Relaxed structures from a DFT study of atomic Br adsorbed on Mo(110) precovered with 3.6 Br per nm²

They can include metastable forms and reference structures, such as a clean host or a free molecule. Learned potentials proposed many of the starting structures, and made any amorphous part.

A slab (Br5Mo64), relaxed in rev-vdW-DF2 with the first 32 atoms held:
69
Lattice="10.9074 0 0 -3.6358 10.2836 0 0 0 22.5" pbc="T T F"
Mo 0 0 6
Mo 2.727 0 6
Mo 5.454 0 6
Mo 8.181 0 6
Mo -0.909 2.571 6
Mo 1.818 2.571 6
Mo 4.545 2.571 6
Mo 7.272 2.571 6
Mo -1.818 5.142 6
Mo 0.909 5.142 6
Mo 3.636 5.142 6
Mo 6.363 5.142 6
Mo -2.727 7.713 6
Mo 0 7.713 6
Mo 2.727 7.713 6
Mo 5.454 7.713 6
Mo 0.909 1.285 8.226
Mo 3.636 1.285 8.226
Mo 6.363 1.285 8.226
Mo 9.089 1.285 8.226
Mo 0 3.856 8.226
Mo 2.727 3.856 8.226
Mo 5.454 3.856 8.226
Mo 8.181 3.856 8.226
Mo -0.909 6.427 8.226
Mo 1.818 6.427 8.226
Mo 4.545 6.427 8.226
Mo 7.272 6.427 8.226
Mo -1.818 8.998 8.226
Mo 0.909 8.998 8.226
Mo 3.636 8.998 8.226
Mo 6.363 8.998 8.226
Mo 7.287 2.587 10.449
Mo 3.649 5.144 10.442
Mo 8.179 0.009 10.466
Mo -0.897 2.578 10.458
Mo 1.821 2.564 10.47
Mo 4.533 2.568 10.452
Mo 0.91 5.13 10.468
Mo 6.365 5.145 10.469
Mo 9.084 5.13 10.458
Mo -2.721 7.724 10.461
Mo -0.001 7.705 10.472
Mo 2.706 7.706 10.452
Mo 5.452 7.723 10.467
Mo -0.899 10.267 10.487
Mo 1.83 10.279 10.473
Mo 7.266 10.275 10.456
Mo 0.976 1.266 12.629
Mo 3.624 1.31 12.615
Mo 6.348 1.29 12.585
Mo 9.011 1.287 12.625
Mo 2.785 3.834 12.646
Mo 8.259 3.779 12.643
Mo 5.409 3.901 12.611
Mo -0.837 6.389 12.611
Mo 1.872 6.414 12.592
Mo 7.2 6.441 12.608
Mo 4.492 6.454 12.603
Mo 3.656 8.97 12.642
Mo -1.905 9.069 12.646
Mo -0.075 3.933 12.652
Mo 6.44 8.927 12.654
Mo 0.989 8.959 12.707
Br 1.243 3.002 14.727
Br 6.929 4.716 14.714
Br -0.714 7.995 14.727
Br 5.149 9.864 14.739
Br 4.975 0.595 14.761

A slab (Br5Mo64), relaxed in rev-vdW-DF2 with the first 32 atoms held:
69
Lattice="10.9074 0 0 -3.6358 10.2836 0 0 0 22.5" pbc="T T F"
Mo 0 0 6
Mo 2.727 0 6
Mo 5.454 0 6
Mo 8.181 0 6
Mo -0.909 2.571 6
Mo 1.818 2.571 6
Mo 4.545 2.571 6
Mo 7.272 2.571 6
Mo -1.818 5.142 6
Mo 0.909 5.142 6
Mo 3.636 5.142 6
Mo 6.363 5.142 6
Mo -2.727 7.713 6
Mo 0 7.713 6
Mo 2.727 7.713 6
Mo 5.454 7.713 6
Mo 0.909 1.285 8.226
Mo 3.636 1.285 8.226
Mo 6.363 1.285 8.226
Mo 9.089 1.285 8.226
Mo 0 3.856 8.226
Mo 2.727 3.856 8.226
Mo 5.454 3.856 8.226
Mo 8.181 3.856 8.226
Mo -0.909 6.427 8.226
Mo 1.818 6.427 8.226
Mo 4.545 6.427 8.226
Mo 7.272 6.427 8.226
Mo -1.818 8.998 8.226
Mo 0.909 8.998 8.226
Mo 3.636 8.998 8.226
Mo 6.363 8.998 8.226
Mo 0.006 0.017 10.447
Mo -0.89 2.562 10.43
Mo 2.732 7.699 10.412
Mo 5.447 0.001 10.481
Mo 1.827 2.562 10.48
Mo 4.546 2.583 10.463
Mo 7.283 2.572 10.467
Mo -1.814 5.134 10.474
Mo 0.914 5.14 10.465
Mo 3.627 5.141 10.461
Mo 6.367 5.152 10.457
Mo 0 7.708 10.48
Mo 5.446 7.718 10.473
Mo 8.157 7.71 10.451
Mo -0.91 10.277 10.468
Mo 4.548 10.281 10.468
Mo 9.111 1.228 12.639
Mo 0.82 1.337 12.608
Mo 6.34 1.323 12.62
Mo 0.05 3.846 12.64
Mo 5.498 3.806 12.618
Mo 8.153 3.85 12.584
Mo 2.699 3.858 12.621
Mo 7.339 6.359 12.648
Mo -1.002 6.468 12.615
Mo 4.476 6.508 12.605
Mo 0.994 8.947 12.598
Mo -1.833 9.029 12.629
Mo 3.606 9.04 12.634
Mo 6.422 8.977 12.623
Mo 3.645 1.274 12.698
Mo 1.86 6.391 12.651
Br 0.306 5.582 14.733
Br 6.012 7.274 14.725
Br -0.337 9.741 14.728
Br 7.606 0.438 14.76
Br 4.014 3.157 14.77

A slab (Br5Mo64), relaxed in rev-vdW-DF2 with the first 32 atoms held:
69
Lattice="10.9074 0 0 -3.6358 10.2836 0 0 0 22.5" pbc="T T F"
Mo 0 0 6
Mo 2.727 0 6
Mo 5.454 0 6
Mo 8.181 0 6
Mo -0.909 2.571 6
Mo 1.818 2.571 6
Mo 4.545 2.571 6
Mo 7.272 2.571 6
Mo -1.818 5.142 6
Mo 0.909 5.142 6
Mo 3.636 5.142 6
Mo 6.363 5.142 6
Mo -2.727 7.713 6
Mo 0 7.713 6
Mo 2.727 7.713 6
Mo 5.454 7.713 6
Mo 0.909 1.285 8.226
Mo 3.636 1.285 8.226
Mo 6.363 1.285 8.226
Mo 9.089 1.285 8.226
Mo 0 3.856 8.226
Mo 2.727 3.856 8.226
Mo 5.454 3.856 8.226
Mo 8.181 3.856 8.226
Mo -0.909 6.427 8.226
Mo 1.818 6.427 8.226
Mo 4.545 6.427 8.226
Mo 7.272 6.427 8.226
Mo -1.818 8.998 8.226
Mo 0.909 8.998 8.226
Mo 3.636 8.998 8.226
Mo 6.363 8.998 8.226
Mo 0.009 0.016 10.439
Mo 7.269 2.566 10.45
Mo 2.717 7.693 10.431
Mo 5.449 -0.001 10.481
Mo -0.897 2.584 10.456
Mo 1.834 2.563 10.48
Mo 4.551 2.579 10.463
Mo 0.903 5.145 10.462
Mo 3.631 5.129 10.459
Mo 6.367 5.143 10.456
Mo 9.085 5.146 10.472
Mo -0.008 7.73 10.459
Mo 5.448 7.714 10.476
Mo 8.162 7.712 10.452
Mo -0.903 10.279 10.47
Mo 4.55 10.279 10.47
Mo 9.118 1.22 12.618
Mo 0.819 1.312 12.608
Mo 6.34 1.32 12.623
Mo 5.516 3.805 12.627
Mo 2.636 3.92 12.643
Mo 8.126 3.896 12.623
Mo -0.954 6.433 12.598
Mo 1.85 6.424 12.598
Mo 7.289 6.407 12.634
Mo 4.506 6.501 12.598
Mo 0.978 8.939 12.626
Mo -1.837 9.022 12.624
Mo 3.59 9.034 12.635
Mo 6.43 8.974 12.631
Mo 3.664 1.274 12.689
Mo 0.075 3.806 12.654
Br 7.626 0.429 14.746
Br 3.99 3.173 14.745
Br -1.253 4.724 14.73
Br 5.998 7.297 14.749
Br -0.365 9.756 14.735

A slab (Br5Mo64), relaxed in rev-vdW-DF2 with the first 32 atoms held:
69
Lattice="10.9074 0 0 -3.6358 10.2836 0 0 0 22.5" pbc="T T F"
Mo 0 0 6
Mo 2.727 0 6
Mo 5.454 0 6
Mo 8.181 0 6
Mo -0.909 2.571 6
Mo 1.818 2.571 6
Mo 4.545 2.571 6
Mo 7.272 2.571 6
Mo -1.818 5.142 6
Mo 0.909 5.142 6
Mo 3.636 5.142 6
Mo 6.363 5.142 6
Mo -2.727 7.713 6
Mo 0 7.713 6
Mo 2.727 7.713 6
Mo 5.454 7.713 6
Mo 0.909 1.285 8.226
Mo 3.636 1.285 8.226
Mo 6.363 1.285 8.226
Mo 9.089 1.285 8.226
Mo 0 3.856 8.226
Mo 2.727 3.856 8.226
Mo 5.454 3.856 8.226
Mo 8.181 3.856 8.226
Mo -0.909 6.427 8.226
Mo 1.818 6.427 8.226
Mo 4.545 6.427 8.226
Mo 7.272 6.427 8.226
Mo -1.818 8.998 8.226
Mo 0.909 8.998 8.226
Mo 3.636 8.998 8.226
Mo 6.363 8.998 8.226
Mo 1.803 2.565 10.445
Mo 7.266 2.552 10.448
Mo 0.917 5.162 10.436
Mo 2.717 7.705 10.444
Mo 2.722 0.001 10.471
Mo 5.447 0.001 10.47
Mo 10.89 0.001 10.485
Mo 4.541 2.586 10.453
Mo 9.99 2.58 10.475
Mo -1.813 5.137 10.472
Mo 3.641 5.143 10.465
Mo 6.369 5.142 10.476
Mo 0.006 7.725 10.461
Mo 5.454 7.731 10.452
Mo 8.177 7.705 10.453
Mo 4.539 10.28 10.469
Mo 0.937 1.281 12.615
Mo 3.592 1.295 12.619
Mo 6.331 1.33 12.595
Mo 5.503 3.808 12.636
Mo 0.05 3.852 12.615
Mo 2.723 3.87 12.6
Mo 8.143 3.867 12.645
Mo -0.886 6.362 12.619
Mo 4.525 6.414 12.595
Mo 1.732 6.461 12.608
Mo 7.201 6.489 12.63
Mo 6.459 8.938 12.644
Mo 3.581 9.018 12.623
Mo -1.858 9.054 12.633
Mo 9.019 1.351 12.69
Mo 1.005 8.953 12.651
Br 4.153 4.763 14.719
Br 8.498 5.575 14.73
Br 5.045 9.71 14.724
Br -0.31 9.869 14.734
Br -0.188 2.319 14.767

A slab (Br5Mo64), relaxed in rev-vdW-DF2 with the first 32 atoms held:
69
Lattice="10.9074 0 0 -3.6358 10.2836 0 0 0 22.5" pbc="T T F"
Mo 0 0 6
Mo 2.727 0 6
Mo 5.454 0 6
Mo 8.181 0 6
Mo -0.909 2.571 6
Mo 1.818 2.571 6
Mo 4.545 2.571 6
Mo 7.272 2.571 6
Mo -1.818 5.142 6
Mo 0.909 5.142 6
Mo 3.636 5.142 6
Mo 6.363 5.142 6
Mo -2.727 7.713 6
Mo 0 7.713 6
Mo 2.727 7.713 6
Mo 5.454 7.713 6
Mo 0.909 1.285 8.226
Mo 3.636 1.285 8.226
Mo 6.363 1.285 8.226
Mo 9.089 1.285 8.226
Mo 0 3.856 8.226
Mo 2.727 3.856 8.226
Mo 5.454 3.856 8.226
Mo 8.181 3.856 8.226
Mo -0.909 6.427 8.226
Mo 1.818 6.427 8.226
Mo 4.545 6.427 8.226
Mo 7.272 6.427 8.226
Mo -1.818 8.998 8.226
Mo 0.909 8.998 8.226
Mo 3.636 8.998 8.226
Mo 6.363 8.998 8.226
Mo 1.841 2.565 10.445
Mo 7.271 2.571 10.422
Mo -0.003 7.714 10.416
Mo 5.465 7.702 10.418
Mo -0.923 10.258 10.434
Mo 5.447 0.006 10.472
Mo 8.182 0.005 10.484
Mo -0.906 2.57 10.475
Mo 4.546 2.574 10.471
Mo 0.917 5.133 10.483
Mo 3.643 5.139 10.496
Mo 9.087 5.143 10.465
Mo 6.378 5.155 10.463
Mo 2.727 7.712 10.479
Mo 8.176 7.704 10.473
Mo 7.268 10.282 10.464
Mo 0.92 1.248 12.631
Mo 3.55 1.304 12.589
Mo 9.015 1.383 12.636
Mo 0.077 3.812 12.588
Mo 5.509 3.774 12.582
Mo 8.216 3.844 12.632
Mo -0.888 6.384 12.633
Mo 1.695 6.492 12.598
Mo 3.719 8.942 12.577
Mo -1.732 8.969 12.576
Mo 6.407 8.992 12.64
Mo 6.394 1.245 12.662
Mo 2.715 3.897 12.743
Mo 4.581 6.406 12.659
Mo 7.161 6.513 12.654
Mo 0.892 9.049 12.651
Br 10.313 0.411 14.729
Br 4.217 2.711 14.724
Br 8.504 5.549 14.724
Br 2.458 9.772 14.742
Br 2.993 5.915 14.772
